Relaxed structures: Fm-3m Pt(100) on Fm-3m Ir(100)

1 cell of Pt(100) on 1 of Ir(100), with [01-1] along [011]; the film is strained by −2.6% and −2.6% in the plane and +3.9% along its normal. The learned potential PET-MAD placed the film on the substrate, for up to three pairs of terminations. DFT then relaxed up to 6 Å on each side of the interface, with the rest of the substrate held and the rest of the film rigid, and the same atoms of each slab alone.

The interface (Ir7Pt6), relaxed in r2SCAN+rVV10:
13
Lattice="2.71 0 0 0 2.71 0 0 0 38.4" pbc="T T F"
Ir 0.005 2.704 7.446
Ir 1.358 1.351 9.27
Ir 0.001 2.709 11.198
Ir 1.355 1.355 13.129
Ir 0.001 2.71 15.058
Ir 1.356 1.354 16.982
Ir 0.001 2.709 18.883
Pt 1.357 1.354 20.842
Pt 0.003 2.707 22.923
Pt 1.359 1.351 24.972
Pt 0.004 2.706 27.021
Pt 1.358 1.35 29.057
Pt 0.003 2.707 31.046

The strained slab of Fm-3m Pt(100) alone (Pt6), relaxed in r2SCAN+rVV10:
6
Lattice="2.71 0 0 0 2.71 0 0 0 24" pbc="T T F"
Pt 1.365 1.347 6.933
Pt 0.011 2.703 8.941
Pt 1.367 1.348 10.975
Pt 0.011 2.7 13.013
Pt 1.365 1.345 15.05
Pt 0.01 2.702 17.038
